Relaxed crystal structures

ZrMoAl (Amm2), relaxed in r2SCAN:
{"group": "Amm2", "cell": {"a": 8.835, "b": 5.286, "c": 9.187}, "sites": [["Zr", "4c", 0.1853, 0, 0], ["Zr", "4c", 0.3145, 0, 0.3344], ["Mo", "2a", 0, 0, 0.5014], ["Mo", "2b", 0.5, 0, 0.8371], ["Mo", "4d", 0, 0.2431, 0.2575], ["Al", "4c", 0.2509, 0, 0.6733], ["Al", "4e", 0.5, 0.2455, 0.0826]]}

ZrMoAl (Cmcm), relaxed in r2SCAN:
{"group": "Cmcm", "cell": {"a": 5.392, "b": 9.274, "c": 8.614}, "sites": [["Zr", "8f", 0, 0.3313, 0.0566], ["Mo", "4a", 0, 0, 0], ["Mo", "4c", 0, 0.8465, 0.25], ["Al", "8g", 0.248, 0.599, 0.25]]}

ZrAuAl (Pnma), relaxed in r2SCAN:
{"group": "Pnma", "cell": {"a": 6.74, "b": 4.311, "c": 7.631}, "sites": [["Zr", "4c", 0.0058, 0.25, 0.7035], ["Al", "4c", 0.1905, 0.25, 0.0846], ["Au", "4c", 0.7894, 0.25, 0.0902]]}

ZrV2Al4 (I4/mmm), relaxed in r2SCAN:
{"group": "I4/mmm", "cell": {"a": 6.582, "c": 5.178}, "sites": [["Zr", "2a", 0, 0, 0], ["V", "4d", 0, 0.5, 0.25], ["Al", "8h", 0.3028, 0.3028, 0]]}

ZrNi2ZnAl4 (I4/mmm), relaxed in r2SCAN:
{"group": "I4/mmm", "cell": {"a": 3.989, "c": 14.46}, "sites": [["Zr", "2a", 0, 0, 0], ["Ni", "4e", 0, 0, 0.2381], ["Zn", "2b", 0, 0, 0.5], ["Al", "8g", 0, 0.5, 0.1468]]}
